Relaxed surfaces of LaBi5O9 (Cm)

Miller indices refer to the conventional cell with roughly a = 18.8 Å, b = 4.0 Å, c = 7.0 Å, beta = 98.6°. A slab's termination, or an adsorbate's site, needn't be the most stable one. Unless it was free, the lattice is the bulk crystal's, which may come from another functional.

A (100) slab (20 Bi, 4 La and 36 O atoms), relaxed in r2SCAN+rVV10 with the first 32 atoms held:
60
Lattice="6.8456 0 0 0 7.9224 0 0 0 33.9322" pbc="T T F"
La 5.594 1.981 12.121
La 5.594 5.942 12.121
O 4.392 0 13.037
O 1.075 1.981 12.991
O 4.392 3.961 13.037
O 1.075 5.942 12.991
O 5.611 1.981 14.763
O 5.611 5.942 14.763
O 2.155 0 14.889
O 2.155 3.961 14.889
Bi 1.085 1.981 15.046
Bi 1.085 5.942 15.046
Bi 4.379 0 15.126
Bi 4.379 3.961 15.126
O 3.31 1.981 16.966
O 3.31 5.942 16.966
Bi 2.131 0 18.057
Bi 5.248 1.981 18.105
Bi 2.131 3.961 18.057
Bi 5.248 5.942 18.105
O 4.335 0 18.636
O 4.335 3.961 18.636
O 0.946 1.981 18.685
O 0.946 5.942 18.685
O 2.06 0 20.231
O 2.06 3.961 20.231
O 5.375 1.981 20.251
O 5.375 5.942 20.251
Bi 0.894 1.981 20.906
Bi 0.894 5.942 20.906
La 4.304 0 21.267
La 4.304 3.961 21.267
O 4.435 0 8.436
Bi 6.536 0 8.973
Bi 3.364 1.811 8.996
Bi 3.364 6.112 8.996
Bi 0.017 3.961 9.064
O 5.614 2.151 9.395
O 5.614 5.772 9.395
O 2.112 0 9.582
O 2.15 3.961 9.659
O 6.549 0 11.051
O 3.349 1.882 11.104
O 3.349 6.04 11.104
O 6.759 3.961 11.169
Bi 2.234 0 11.947
Bi 2.166 3.961 11.93
O 6.682 3.961 22.004
O 6.723 0 22.093
O 3.028 1.946 22.106
O 3.028 5.976 22.106
O 4.302 0 23.708
O 4.434 3.961 23.679
O 0.79 2.072 23.895
O 0.79 5.85 23.895
Bi 6.537 3.961 24.106
Bi 6.756 0 24.2
Bi 3.02 1.805 24.209
Bi 3.02 6.117 24.209
O 1.999 0 24.848

A (100) slab (10 Bi, 2 La and 18 O atoms), relaxed in r2SCAN+rVV10 with the first 12 atoms held:
30
Lattice="3.9612 0 0 0 6.8456 0 0 0 32.0923" pbc="T T F"
La 1.981 5.594 12.121
O 1.981 1.075 12.991
O 0 4.392 13.037
O 1.981 5.611 14.763
O 0 2.155 14.889
Bi 1.981 1.085 15.046
Bi 0 4.379 15.126
O 1.981 3.31 16.966
Bi 0 2.131 18.057
Bi 1.981 5.248 18.105
O 0 4.335 18.636
O 1.981 0.946 18.685
O 0 4.442 8.349
Bi 1.981 3.48 8.891
Bi 0 6.551 8.957
O 0 2.062 9.537
O 1.981 5.711 9.541
O 1.981 3.347 11.048
O 0 6.672 11.144
Bi 0 2.135 11.676
O 0 2.032 20.275
O 1.981 5.407 20.29
Bi 1.981 0.883 20.873
La 0 4.299 21.234
O 1.981 3.147 22.22
O 0 6.591 22.239
O 0 4.212 23.927
O 1.981 0.969 24.327
Bi 1.981 3.185 24.277
Bi 0 6.544 24.261

A (110) slab (15 Bi, 3 La and 27 O atoms), relaxed in r2SCAN+rVV10 with the first 15 atoms held:
45
Lattice="6.8456 0 0 -1.2902 9.3581 0 0 0 26.6341" pbc="T T F"
Bi 3.422 4.449 11.691
O 5.625 5.014 11.814
O 3.351 6.573 12.152
La 5.594 7.586 12.371
O 1.075 8.437 12.555
O 0.056 0.81 12.93
Bi 2.375 1.087 12.99
O 4.601 2.963 13.396
Bi -0.308 4.077 13.637
O 2.236 4.643 13.76
O -0.181 6.173 14.091
Bi 2.185 6.813 14.23
O 4.392 8.062 14.5
O 3.446 0.514 14.892
Bi 5.67 0.746 14.943
O 5.755 5.951 7.942
Bi 3.608 5.367 8.008
O 3.541 7.428 8.429
O 1.124 9.103 8.543
La -1.143 8.317 8.644
Bi 2.504 1.73 9.029
O 0.486 1.59 9.54
O 4.488 4.131 9.51
Bi -0.266 4.943 9.68
O 2.186 5.517 9.704
O -0.142 7.034 10.259
Bi 2.235 7.705 10.263
O 4.427 8.923 10.61
O 3.379 1.393 10.907
Bi 5.815 1.574 11.153
Bi 3.266 3.632 15.362
O 5.546 4.204 15.664
O 1.162 2.842 15.848
O 3.195 5.706 16.12
La 5.671 6.775 16.272
O 1.244 7.672 16.452
O -1.211 9.263 16.743
Bi 2.537 0.429 16.97
O 4.649 1.304 17.139
Bi -0.216 3.379 17.286
O 0.263 5.343 17.648
Bi 2.261 6.562 18.015
O 4.369 7.288 18.159
Bi 5.628 0.004 18.547
O 2.213 8.755 18.682

A (001) slab (10 Bi, 2 La and 18 O atoms), relaxed in r2SCAN+rVV10 with the first 12 atoms held:
30
Lattice="3.9612 0 0 1.9806 9.2367 0 0 0 27.69" pbc="T T F"
Bi 3.961 7.15 11.39
O 3.961 3.668 11.836
La 3.961 1.059 12.173
O 1.981 7.681 12.559
Bi 1.981 4.321 12.666
O 1.981 2.214 13.092
O 3.961 0.521 14.598
Bi 1.981 7.725 14.895
O 1.981 4.102 15.266
Bi 1.981 1.896 15.525
O 3.961 8.03 15.933
Bi 3.961 4.89 16.352
O 1.981 8.664 8.311
Bi 1.981 6.583 8.406
O 1.981 3.093 8.606
Bi 1.981 0.617 8.842
O 3.961 7.111 9.162
Bi 3.961 3.702 9.418
O 3.961 1.666 9.846
O 1.981 5.772 10.428
O 1.981 0.01 10.976
O 3.961 2.738 16.568
O 1.981 5.899 17.404
O 1.981 1.024 17.744
Bi 3.961 8.225 18.227
O 3.961 4.629 18.611
La 3.961 2.023 18.888
O 1.981 8.81 19.12
Bi 1.981 5.181 19.42
O 1.981 3.1 19.747
